Relaxed point defects in SrCa2O3 (P-3m1)

Each is one defect in a periodic cell, named by the atoms that it adds and removes. Nearby atoms may have rearranged, and its site needn't be the most stable one. Unless it was free, the lattice is the bulk crystal's, which may come from another functional.

O in place of one Ca atom (Ca17O28Sr9, charge -1, atomic moments summing to 0.9 μB), loosely relaxed in r2SCAN:
54
Lattice="-10.4221 0 0 -5.2111 -9.0258 0 -5.2111 3.0086 8.5348" pbc="T T T"
Sr -8.661 -2.992 0.003
Sr -1.735 -2.992 0.008
Sr -10.369 0.006 0.039
Sr -13.925 -6.009 0.124
Sr -6.878 -5.983 0.093
O -7.218 -8.167 1.393
O -13.742 -8.113 1.428
O -5.171 -4.742 1.417
O -10.389 -8.01 1.521
O -12.126 -5 1.547
O -8.671 -5.015 1.548
O -6.936 -1.975 1.528
O -3.444 -1.95 1.524
O -10.417 -1.985 1.551
O -6.214 -7.517 2.171
Ca -12.211 -6.998 2.911
Ca -13.905 -4.028 2.89
Ca -10.408 -3.993 2.921
Ca -6.892 -4.015 2.873
Ca -8.7 -0.956 2.914
Ca -5.188 -0.987 2.883
Ca -8.736 -6.964 2.952
Ca -12.102 -1.005 2.962
O -10.411 -6.003 4.283
O -7.093 -5.934 4.334
O -15.615 -2.989 4.264
O -12.138 -2.99 4.28
O -8.665 -3.011 4.274
O -6.93 0.018 4.264
O -3.448 0.029 4.256
O -13.738 -5.917 4.361
O -10.393 -0.201 4.413
Ca -15.608 -5.037 5.505
Ca -12.085 1.015 5.52
Ca -8.726 1.026 5.5
Ca -13.874 -2.003 5.648
Ca -6.948 -1.999 5.643
Ca -5.211 1.015 5.648
Ca -12.131 -4.984 5.665
Ca -8.693 -4.97 5.68
Ca -10.388 -2.032 5.699
O -10.425 2.04 6.882
O -17.353 -3.986 6.999
O -13.877 -3.983 7.018
O -15.613 -0.985 7.001
O -12.169 -1.013 7.032
O -8.639 -1.001 7.026
O -13.906 2.013 7.014
O -6.921 2.019 7.032
O -10.407 -4.022 7.081
Sr -13.976 -6.05 8.388
Sr -17.339 -6.013 8.477
Sr -15.62 -3.003 8.526
Sr -10.408 0.067 8.466

O in place of one Ca atom (Ca17O28Sr9, charge -3, atomic moments summing to 0.9 μB), loosely relaxed in r2SCAN:
54
Lattice="-10.4221 0 0 -5.2111 -9.0258 0 -5.2111 3.0086 8.5348" pbc="T T T"
Sr -13.814 -6.078 0.014
Sr -12.192 -3.039 0.025
Sr -8.684 -3.049 -0.001
Sr -10.42 0.008 0.135
Sr -6.778 -6.042 0.314
O -4.924 -4.714 1.1
O -13.697 -8.151 1.415
O -7.127 -8.213 1.444
O -10.413 -8.054 1.509
O -12.1 -5.056 1.539
O -6.938 -2.019 1.502
O -3.475 -1.986 1.517
O -8.701 -5.013 1.573
O -10.42 -2.054 1.565
Ca -12.165 -7.043 2.894
Ca -8.572 -7.04 2.933
O -5.74 -5.75 2.909
Ca -14.03 -4.201 2.86
Ca -10.459 -4.049 2.937
Ca -7 -3.947 2.906
Ca -12.159 -1.022 2.898
Ca -8.717 -0.956 2.894
Ca -5.179 -1.016 2.872
O -6.929 -0.023 4.243
O -10.423 -6.037 4.293
O -12.143 -3.036 4.308
O -8.7 -3.03 4.297
O -5.201 -2.979 4.257
O -13.898 -0.054 4.274
O -13.63 -5.986 4.399
O -10.419 -0.217 4.365
O -7.306 -6.106 4.587
Ca -15.721 -5.231 5.262
Ca -8.697 1.003 5.504
Ca -6.925 -2.03 5.628
Ca -12.142 0.927 5.559
Ca -12.131 -4.998 5.715
Ca -8.774 -5.02 5.725
Ca -13.862 -2.084 5.665
Ca -10.421 -2.048 5.702
Ca -5.202 1 5.654
O -10.4 2.019 6.807
O -8.61 -1.005 6.942
O -17.32 -4.01 6.963
O -15.636 -1.033 7.012
O -12.173 -1.008 7.031
O -6.911 1.951 7.036
O -13.786 -3.957 7.08
O -10.409 -4.035 7.123
O -13.964 1.945 7.092
Sr -13.919 -6.018 8.438
Sr -10.392 0.12 8.383
Sr -12.114 2.973 8.433
Sr -15.565 -3.064 8.511

Sr in place of one O atom (Ca18O26Sr10, charge +2), loosely relaxed in r2SCAN:
54
Lattice="-10.4221 0 0 -5.2111 -9.0258 0 -5.2111 3.0086 8.5348" pbc="T T T"
Sr -13.887 -6 0.014
Sr -6.958 -6.003 0.013
Sr -12.169 -3.026 0.016
Sr -8.679 -3.024 0.019
Sr -6.933 0.001 0.018
Sr -3.491 0.002 0.014
Sr -10.423 -6.017 0.09
O -13.815 -7.969 1.527
O -7.015 -7.984 1.532
O -5.214 -4.951 1.535
O -10.428 -2.106 1.526
O -6.894 -2.037 1.536
O -3.53 -2.035 1.535
O -10.418 -8.037 1.582
O -12.171 -5.009 1.583
O -8.672 -5.013 1.583
Sr -10.402 -0.013 2.277
Ca -12.138 -7.008 2.931
Ca -8.708 -7.008 2.929
Ca -13.902 -4.008 2.902
Ca -10.423 -4.037 2.93
Ca -6.945 -4.013 2.904
Ca -5.208 -1.006 2.905
Ca -15.638 -6.533 3.066
Ca -8.246 -1.257 3.09
Ca -12.583 -1.242 3.066
O -13.889 -5.955 4.304
O -10.422 -6.018 4.314
O -6.96 -5.959 4.306
O -8.637 -3.055 4.309
O -15.637 -3.007 4.291
O -12.209 -3.046 4.304
O -6.885 -0.022 4.309
O -3.53 -0.02 4.307
Ca -12.21 -4.986 5.6
Ca -8.636 -4.986 5.604
Ca -5.212 0.944 5.602
Ca -15.633 -4.963 5.747
Ca -13.941 -2.034 5.747
Ca -10.425 -2.049 5.694
Ca -12.2 1.026 5.685
Ca -8.651 1.026 5.692
Ca -6.897 -2.037 5.756
O -10.424 -3.97 6.97
O -12.169 -1.008 6.998
O -8.68 -1.006 6.993
O -13.859 1.983 6.981
O -10.422 2.015 6.999
O -6.986 1.984 6.967
O -17.366 -4.011 7.051
O -13.901 -4.01 7.05
O -15.633 -1.008 7.051
Sr -10.431 -6.015 8.05
Sr -10.423 -0.001 8.492

Sr in place of one O atom (Ca18O26Sr10, charge +4), loosely relaxed in r2SCAN:
54
Lattice="-10.4221 0 0 -5.2111 -9.0258 0 -5.2111 3.0086 8.5348" pbc="T T T"
Sr -13.811 -6.059 0.097
Sr -7.025 -6.06 0.096
Sr -10.417 -0.04 0.085
O -6.819 -2.058 1.398
O -3.597 -2.059 1.397
O -10.414 -8.031 1.534
O -5.208 -4.997 1.493
O -12.147 -4.976 1.563
O -8.687 -4.978 1.563
O -13.915 -8.045 1.66
O -6.911 -8.048 1.666
O -10.408 -1.897 1.74
Ca -12.7 -0.992 2.613
Ca -8.146 -0.996 2.611
Ca -15.628 -6.78 2.814
Ca -12.119 -6.969 2.921
Ca -8.716 -6.968 2.922
Ca -10.417 -4.056 2.894
Ca -13.913 -4.004 2.878
Ca -6.922 -4.003 2.878
Ca -5.21 -0.994 2.889
Sr -10.427 -1.048 3.897
O -5.206 -2.974 4.213
O -13.89 -6.009 4.263
O -10.418 -5.967 4.307
O -6.944 -6.007 4.263
O -12.026 -2.754 4.262
O -8.815 -2.759 4.264
O -6.965 0.03 4.254
O -3.454 0.029 4.257
Ca -15.629 -4.963 5.59
Ca -13.896 -1.977 5.642
Ca -6.942 -1.977 5.64
Ca -12.153 -5.029 5.663
Ca -8.684 -5.026 5.663
Ca -5.209 1.018 5.65
Ca -12.341 1.133 5.737
Ca -8.494 1.132 5.74
Ca -10.415 -2.341 6.149
O -12.128 -0.994 6.912
O -8.707 -0.994 6.912
O -10.418 1.983 6.853
O -17.385 -3.983 6.97
O -13.873 -3.986 6.97
O -15.632 -0.965 7.003
O -13.903 2.027 7.038
O -6.931 2.026 7.04
O -10.417 -4.166 7.168
Sr -17.3 -5.969 8.434
Sr -13.96 -5.971 8.432
Sr -10.418 -0.008 8.435
Sr -15.628 -2.986 8.513
Sr -17.362 -0.028 8.52
Sr -13.896 -0.029 8.516

Sr in place of one O atom (Ca18O26Sr10, charge -2), loosely relaxed in r2SCAN:
54
Lattice="-10.4221 0 0 -5.2111 -9.0258 0 -5.2111 3.0086 8.5348" pbc="T T T"
Sr -13.898 -6.021 0.008
Sr -6.944 -6.019 0.007
Sr -10.42 0.001 0.008
Sr -12.229 -8.987 0.089
Sr -8.618 -8.988 0.083
Sr -5.211 -3.097 0.09
O -12.153 -5.014 1.519
O -8.686 -5.015 1.523
O -10.421 -2.014 1.519
O -13.924 -8.008 1.607
O -10.418 -7.956 1.626
O -6.922 -8.011 1.604
O -5.209 -5.05 1.608
O -7.003 -2.044 1.624
O -3.414 -2.041 1.619
Ca -5.214 -1.002 2.834
Ca -12.151 -7.007 2.893
Ca -8.694 -7.004 2.893
Ca -13.875 -4.014 2.889
Ca -10.421 -4.013 2.878
Ca -6.967 -4.012 2.892
Ca -12.147 -1.022 2.89
Ca -8.693 -1.018 2.893
Ca -15.631 -7.025 2.965
O -5.211 -2.982 4.238
O -6.926 -0.014 4.239
O -3.496 -0.014 4.238
O -13.868 -5.999 4.266
O -10.421 -5.996 4.261
O -6.971 -6.004 4.28
O -12.14 -3.021 4.259
O -8.703 -3.022 4.261
O -10.424 -0.039 4.265
Ca -15.631 -4.83 5.561
Ca -13.895 -2.007 5.619
Ca -6.954 -2.004 5.62
Ca -12.315 0.909 5.563
Ca -8.54 0.918 5.562
Ca -5.215 1.006 5.621
Ca -12.166 -5.02 5.653
Ca -8.679 -5.019 5.654
Ca -10.421 -2 5.653
O -10.424 -4.012 7.028
O -17.413 -3.94 6.953
O -13.857 -3.941 6.953
O -12.2 -1.072 6.953
O -8.647 -1.077 6.957
O -15.633 -1.003 6.97
O -13.981 2.006 6.954
Sr -10.424 2.012 6.969
O -6.863 2.009 6.957
Sr -15.634 -3.062 8.5
Sr -13.85 0.026 8.5
Sr -6.993 0.024 8.499

Sr in place of one O atom (Ca18O26Sr10, charge +3, atomic moments summing to 0.3 μB), loosely relaxed in r2SCAN:
54
Lattice="-10.4221 0 0 -5.2111 -9.0258 0 -5.2111 3.0086 8.5348" pbc="T T T"
Sr -12.142 -9.015 0.007
Sr -8.702 -9.014 0.005
Sr -13.878 -6.009 0.006
Sr -6.968 -6.009 0.005
Sr -12.158 -3.03 0.006
Sr -8.687 -3.03 0.007
Sr -10.422 -6.018 0.068
O -5.213 -4.917 1.493
O -6.863 -2.056 1.493
O -3.558 -2.054 1.493
O -13.893 -8.019 1.586
O -10.42 -8.039 1.573
O -6.943 -8.026 1.593
O -12.173 -5.007 1.572
O -8.672 -5.01 1.573
O -10.424 -2.011 1.586
Sr -10.412 -0.007 2.582
Ca -12.134 -7.005 2.927
Ca -8.711 -7.006 2.928
Ca -13.893 -4.014 2.893
Ca -10.423 -4.042 2.927
Ca -6.952 -4.017 2.894
Ca -5.209 -0.998 2.894
Ca -15.637 -6.45 2.976
Ca -12.655 -1.286 2.977
Ca -8.179 -1.296 2.987
O -17.371 -5.995 4.29
O -13.899 -5.994 4.287
O -10.422 -6.018 4.298
O -12.181 -3.019 4.288
O -8.666 -3.024 4.29
O -5.214 -3.008 4.262
O -13.916 -0.012 4.29
O -6.926 -0.01 4.29
Ca -12.188 -4.999 5.613
Ca -8.658 -5 5.615
Ca -5.211 0.97 5.614
Ca -15.633 -4.966 5.735
Ca -10.423 -2.117 5.731
Ca -13.939 -2.032 5.735
Ca -6.903 -2.033 5.738
Ca -12.256 1.058 5.728
Ca -8.59 1.058 5.731
O -17.373 -4.013 7.039
O -13.894 -4.014 7.038
O -10.424 -4.007 6.999
O -15.634 -1.001 7.039
O -12.168 -1.01 6.969
O -8.679 -1.007 6.965
O -13.89 2.001 7.003
O -10.421 2.016 6.969
O -6.953 2.003 6.999
Sr -10.424 -6.017 8.233
Sr -10.423 0 8.454

Sr in place of one O atom (Ca18O26Sr10, charge -1, atomic moments summing to 0.5 μB), loosely relaxed in r2SCAN:
54
Lattice="-10.4221 0 0 -5.2111 -9.0258 0 -5.2111 3.0086 8.5348" pbc="T T T"
Sr -5.213 -9.022 0.005
Sr -6.943 -6.023 0.009
Sr -3.479 -6.02 0.005
Sr -12.252 -8.969 0.112
Sr -8.603 -8.985 0.111
Sr -5.203 -3.103 0.108
O -12.159 -5.018 1.524
O -8.682 -5.017 1.528
O -10.421 -2.004 1.526
O -13.918 -8.014 1.613
O -6.919 -8.02 1.609
O -10.424 -7.947 1.604
O -5.203 -5.044 1.611
O -7.016 -2.045 1.608
O -3.407 -2.046 1.621
Ca -5.215 -1.003 2.825
Ca -12.143 -6.994 2.895
Ca -8.702 -6.992 2.886
Ca -13.863 -4.012 2.893
Ca -10.421 -4.013 2.884
Ca -6.978 -4.012 2.886
Ca -12.144 -1.036 2.891
Ca -8.698 -1.033 2.892
Ca -15.631 -7.02 2.97
O -5.214 -2.97 4.227
O -6.911 -0.022 4.229
O -3.51 -0.017 4.226
O -13.88 -6.009 4.31
O -10.42 -6.003 4.264
O -6.964 -6.01 4.289
O -12.14 -3.019 4.262
O -8.7 -3.019 4.264
O -10.422 -0.011 4.322
Ca -15.641 -4.786 5.524
Ca -12.366 0.89 5.522
Ca -8.483 0.885 5.524
Ca -13.896 -2.008 5.616
Ca -6.951 -2.009 5.622
Ca -5.212 1.003 5.62
Ca -12.158 -5.008 5.656
Ca -8.678 -5.019 5.655
Ca -10.427 -2.01 5.656
Sr -10.428 2.005 6.928
O -17.393 -3.956 6.959
O -10.418 -4.014 7.031
O -13.863 -3.944 6.953
O -12.202 -1.064 6.956
O -8.657 -1.071 6.954
O -15.642 -0.997 6.964
O -13.951 1.995 6.962
O -6.881 2.016 6.952
Sr -15.624 -3.036 8.502
Sr -13.87 0.004 8.504
Sr -6.99 0.023 8.5

Ca in place of one O atom (Ca19O26Sr9, charge +2), relaxed in r2SCAN:
54
Lattice="-10.4221 0 0 -5.2111 -9.0258 0 -5.2111 3.0086 8.5348" pbc="T T T"
Sr -13.891 -6.008 0.015
Sr -6.954 -6.008 0.014
Sr -12.166 -3.019 0.014
Sr -8.68 -3.017 0.015
Sr -6.937 -0.002 0.016
Sr -3.487 -0.001 0.014
Sr -10.423 -6.019 0.076
O -5.212 -4.959 1.536
O -6.901 -2.034 1.537
O -3.522 -2.034 1.537
O -13.89 -8.016 1.551
O -10.42 -8.035 1.575
O -6.945 -8.026 1.554
O -12.169 -5.009 1.573
O -8.675 -5.011 1.574
O -10.426 -2.014 1.55
Ca -10.411 -0.006 2.247
Ca -12.144 -7.011 2.928
Ca -8.702 -7.011 2.927
Ca -13.905 -4.007 2.905
Ca -10.423 -4.03 2.928
Ca -6.94 -4.01 2.906
Ca -5.209 -1.012 2.906
Ca -15.635 -6.584 3.042
Ca -12.538 -1.22 3.042
Ca -8.298 -1.227 3.056
O -13.892 -5.963 4.296
O -10.421 -6.019 4.298
O -6.955 -5.966 4.297
O -15.635 -3.009 4.292
O -12.204 -3.041 4.296
O -8.641 -3.046 4.298
O -6.894 -0.022 4.298
O -3.523 -0.021 4.297
Ca -12.207 -4.988 5.596
Ca -8.638 -4.988 5.598
Ca -5.211 0.947 5.599
Ca -15.633 -4.968 5.735
Ca -10.424 -2.054 5.682
Ca -13.937 -2.03 5.734
Ca -6.904 -2.032 5.739
Ca -12.205 1.028 5.679
Ca -8.644 1.026 5.684
O -17.372 -4.013 7.05
O -13.894 -4.013 7.049
O -10.423 -3.978 6.968
O -15.634 -1.003 7.05
O -12.167 -1.01 6.997
O -8.68 -1.007 6.996
O -13.867 1.988 6.978
O -10.421 2.014 6.996
O -6.978 1.989 6.968
Sr -10.429 -6.015 8.095
Sr -10.424 0.001 8.495

Ca in place of one O atom (Ca19O26Sr9, charge +4), loosely relaxed in r2SCAN:
54
Lattice="-10.4221 0 0 -5.2111 -9.0258 0 -5.2111 3.0086 8.5348" pbc="T T T"
Sr -13.823 -6.035 0.089
Sr -7.012 -6.041 0.092
Sr -10.419 -0.016 0.071
O -6.843 -2.021 1.439
O -3.569 -2.022 1.444
O -10.412 -8.019 1.54
O -5.208 -4.988 1.523
O -13.904 -8.018 1.628
O -6.923 -8.024 1.636
O -12.151 -4.987 1.559
O -8.685 -4.991 1.56
O -10.41 -1.938 1.682
Ca -12.665 -0.92 2.661
Ca -8.171 -0.92 2.651
Ca -15.631 -6.806 2.829
Ca -12.124 -6.973 2.927
Ca -8.707 -6.976 2.931
Ca -10.417 -4.187 2.851
Ca -13.91 -3.993 2.894
Ca -6.926 -3.992 2.895
Ca -5.209 -0.984 2.904
Ca -10.418 -1.465 3.741
O -5.205 -2.972 4.227
O -13.891 -6.004 4.262
O -10.417 -5.98 4.307
O -6.944 -6.001 4.265
O -12.034 -2.794 4.258
O -8.806 -2.804 4.253
O -6.952 0.041 4.269
O -3.467 0.038 4.273
Ca -15.629 -4.966 5.593
Ca -6.935 -1.969 5.649
Ca -12.157 -5.017 5.662
Ca -8.68 -5.011 5.662
Ca -13.905 -1.969 5.653
Ca -5.208 1.024 5.659
Ca -12.314 1.122 5.725
Ca -8.523 1.122 5.73
Ca -10.421 -2.24 6.164
O -8.693 -0.978 6.947
O -10.42 1.99 6.881
O -17.388 -3.974 6.97
O -13.87 -3.979 6.972
O -15.632 -0.96 7.013
O -12.148 -0.982 6.959
O -13.892 2.034 7.029
O -6.941 2.032 7.029
O -10.418 -4.116 7.139
Sr -17.3 -5.957 8.44
Sr -13.957 -5.964 8.439
Sr -15.631 -2.991 8.493
Sr -17.36 -0.011 8.533
Sr -13.901 -0.011 8.532
Sr -10.414 0.016 8.48

Ca in place of one O atom (Ca19O26Sr9, charge -2, atomic moments summing to 0.9 μB), loosely relaxed in r2SCAN:
54
Lattice="-10.4221 0 0 -5.2111 -9.0258 0 -5.2111 3.0086 8.5348" pbc="T T T"
Sr -13.881 -6.011 0.018
Sr -6.926 -6.016 0.014
Sr -10.4 0.007 0.02
Sr -12.259 -8.979 0.109
Sr -8.623 -8.986 0.052
Sr -5.23 -3.111 0.086
O -12.124 -5.002 1.521
O -8.668 -5.02 1.548
O -13.915 -8.015 1.641
O -10.408 -7.958 1.615
O -6.909 -8.013 1.63
O -5.21 -5.041 1.639
O -10.413 -2.006 1.551
O -3.404 -2.035 1.612
O -7.012 -2.052 1.672
Ca -5.222 -1.016 2.82
Ca -12.129 -6.991 2.88
Ca -8.7 -6.997 2.872
Ca -13.862 -4.003 2.871
Ca -10.41 -4.011 2.893
Ca -6.96 -4.011 2.913
Ca -12.151 -1.04 2.864
Ca -8.686 -1.026 2.911
Ca -15.618 -7.013 2.966
O -5.195 -2.973 4.239
O -3.563 -0.057 4.184
O -6.906 -0.003 4.235
O -13.861 -5.997 4.254
O -10.403 -6.002 4.265
O -12.133 -3.004 4.261
O -8.701 -3.015 4.278
O -17.334 -6.059 4.393
O -10.441 0.07 4.407
Ca -15.586 -4.801 5.537
Ca -12.499 0.793 5.462
Ca -8.471 0.932 5.544
Ca -13.905 -2.028 5.625
Ca -6.943 -2 5.628
Ca -5.23 1.006 5.626
Ca -12.156 -5.01 5.659
Ca -8.682 -5 5.663
Ca -10.413 -2.001 5.669
Ca -10.74 1.847 6.776
O -17.399 -3.951 6.939
O -12.2 -1.063 6.938
O -8.647 -1.047 6.949
O -13.922 2.013 6.933
O -10.413 -4.006 7.021
O -13.839 -3.924 6.957
O -15.621 -0.988 6.977
O -6.835 2.01 6.968
Sr -15.628 -3.055 8.498
Sr -13.834 0.025 8.525
Sr -6.983 0.019 8.512

Ca in place of one O atom (Ca19O26Sr9, charge -4), loosely relaxed in r2SCAN:
54
Lattice="-10.4221 0 0 -5.2111 -9.0258 0 -5.2111 3.0086 8.5348" pbc="T T T"
Sr -13.899 -6.028 0.024
Sr -6.94 -6.025 0.025
Sr -10.416 0.003 0.024
Sr -12.276 -8.961 0.122
Sr -8.57 -8.956 0.124
Sr -5.216 -3.149 0.124
O -12.153 -5.015 1.51
O -8.682 -5.019 1.518
O -10.422 -2.017 1.51
O -13.952 -7.993 1.67
O -6.886 -7.995 1.665
O -10.415 -7.929 1.669
O -5.207 -5.088 1.666
O -7.025 -2.062 1.665
O -3.395 -2.055 1.657
Ca -5.214 -1.002 2.808
Ca -12.152 -7.001 2.896
Ca -8.695 -6.998 2.895
Ca -13.864 -4.02 2.89
Ca -10.423 -4.014 2.853
Ca -6.975 -4.018 2.895
Ca -12.139 -1.03 2.889
Ca -8.7 -1.023 2.894
Ca -15.628 -7.028 3.021
O -5.209 -2.965 4.214
O -10.428 -0.108 4.246
O -6.911 -0.025 4.215
O -3.51 -0.028 4.216
O -13.812 -5.963 4.25
O -10.419 -5.978 4.251
O -7.024 -5.975 4.268
O -12.126 -3.031 4.251
O -8.719 -3.034 4.251
Ca -15.633 -4.813 5.537
Ca -12.333 0.902 5.54
Ca -8.524 0.909 5.548
Ca -13.898 -2.008 5.602
Ca -6.955 -2.007 5.603
Ca -5.217 1.006 5.603
Ca -12.161 -5.021 5.66
Ca -8.684 -5.017 5.662
Ca -10.421 -2.004 5.661
O -17.444 -3.912 6.932
O -13.825 -3.912 6.936
O -12.214 -1.119 6.936
O -8.635 -1.129 6.937
O -15.636 -1.003 6.931
O -14.026 2.017 6.931
O -6.814 2.023 6.936
O -10.426 -4.011 7.041
Ca -10.445 2.022 7.042
Sr -15.633 -3.087 8.474
Sr -13.83 0.037 8.475
Sr -7.021 0.039 8.474

Ca in place of one O atom (Ca19O26Sr9, charge +3, atomic moments summing to 0.3 μB), loosely relaxed in r2SCAN:
54
Lattice="-10.4221 0 0 -5.2111 -9.0258 0 -5.2111 3.0086 8.5348" pbc="T T T"
Sr -12.145 -9.02 0.013
Sr -8.7 -9.019 0.011
Sr -13.883 -6.008 0.013
Sr -6.963 -6.009 0.011
Sr -12.16 -3.026 0.013
Sr -8.685 -3.026 0.013
Sr -10.422 -6.018 0.066
O -5.212 -4.944 1.525
O -6.887 -2.043 1.525
O -3.535 -2.042 1.524
O -13.929 -8.041 1.594
O -10.42 -8.038 1.567
O -6.908 -8.047 1.599
O -12.172 -5.008 1.566
O -8.672 -5.01 1.567
O -10.424 -1.968 1.594
Ca -10.414 -0.005 2.404
Ca -12.136 -7.007 2.927
Ca -8.709 -7.007 2.926
Ca -13.898 -4.011 2.904
Ca -10.423 -4.039 2.926
Ca -6.947 -4.013 2.906
Ca -5.209 -1.005 2.905
Ca -15.635 -6.537 2.986
Ca -12.579 -1.244 2.987
Ca -8.259 -1.25 2.996
O -17.37 -5.995 4.29
O -13.898 -5.994 4.288
O -10.422 -6.018 4.294
O -15.635 -3.009 4.277
O -12.181 -3.019 4.289
O -8.665 -3.023 4.29
O -13.916 -0.013 4.29
O -6.925 -0.012 4.289
Ca -12.2 -4.992 5.598
Ca -8.645 -4.992 5.6
Ca -5.211 0.955 5.6
Ca -15.634 -4.968 5.725
Ca -10.423 -2.093 5.706
Ca -13.937 -2.03 5.726
Ca -6.906 -2.032 5.728
Ca -12.236 1.046 5.704
Ca -8.61 1.046 5.705
O -17.377 -4.016 7.045
O -13.889 -4.017 7.045
O -10.423 -3.983 6.976
O -15.634 -0.996 7.045
O -12.162 -1.006 6.977
O -8.685 -1.003 6.973
O -13.87 1.99 6.979
O -10.421 2.008 6.976
O -6.974 1.991 6.976
Sr -10.424 -6.017 8.167
Sr -10.423 0 8.478

Ca in place of one O atom (Ca19O26Sr9, charge -3, atomic moments summing to 0.5 μB), loosely relaxed in r2SCAN:
54
Lattice="-10.4221 0 0 -5.2111 -9.0258 0 -5.2111 3.0086 8.5348" pbc="T T T"
Sr -13.897 -6.028 0.017
Sr -6.941 -6.024 0.018
Sr -10.416 0.001 0.017
Sr -12.25 -8.976 0.094
Sr -8.603 -8.977 0.092
Sr -5.214 -3.108 0.092
O -12.153 -5.016 1.519
O -8.68 -5.02 1.528
O -10.421 -2.017 1.517
O -13.934 -8.003 1.642
O -6.909 -8.003 1.633
O -5.211 -5.063 1.634
O -7.012 -2.055 1.645
O -3.407 -2.048 1.631
O -10.415 -7.945 1.65
Ca -5.215 -1.002 2.821
Ca -12.152 -7.008 2.897
Ca -8.694 -7.005 2.897
Ca -13.872 -4.017 2.889
Ca -10.422 -4.014 2.867
Ca -6.968 -4.015 2.897
Ca -12.145 -1.026 2.888
Ca -8.694 -1.02 2.895
Ca -15.629 -7.027 2.986
O -5.207 -2.973 4.23
O -6.921 -0.02 4.231
O -3.502 -0.025 4.231
O -13.849 -5.985 4.27
O -10.42 -5.987 4.259
O -6.983 -5.998 4.3
O -12.134 -3.026 4.255
O -8.711 -3.029 4.258
O -10.428 -0.066 4.262
Ca -15.63 -4.818 5.551
Ca -13.895 -2.009 5.613
Ca -6.955 -2.007 5.614
Ca -12.324 0.9 5.553
Ca -8.538 0.915 5.559
Ca -5.216 1.005 5.613
Ca -12.163 -5.02 5.656
Ca -8.685 -5.016 5.658
Ca -10.421 -2.003 5.656
O -17.423 -3.938 6.938
O -13.844 -3.933 6.945
O -12.204 -1.092 6.946
O -8.643 -1.098 6.946
O -13.99 2.011 6.937
O -6.847 2.014 6.945
O -10.426 -4.012 7.031
O -15.634 -1.005 6.953
Ca -10.459 2.036 6.985
Sr -15.634 -3.076 8.493
Sr -13.841 0.029 8.492
Sr -7.003 0.028 8.489
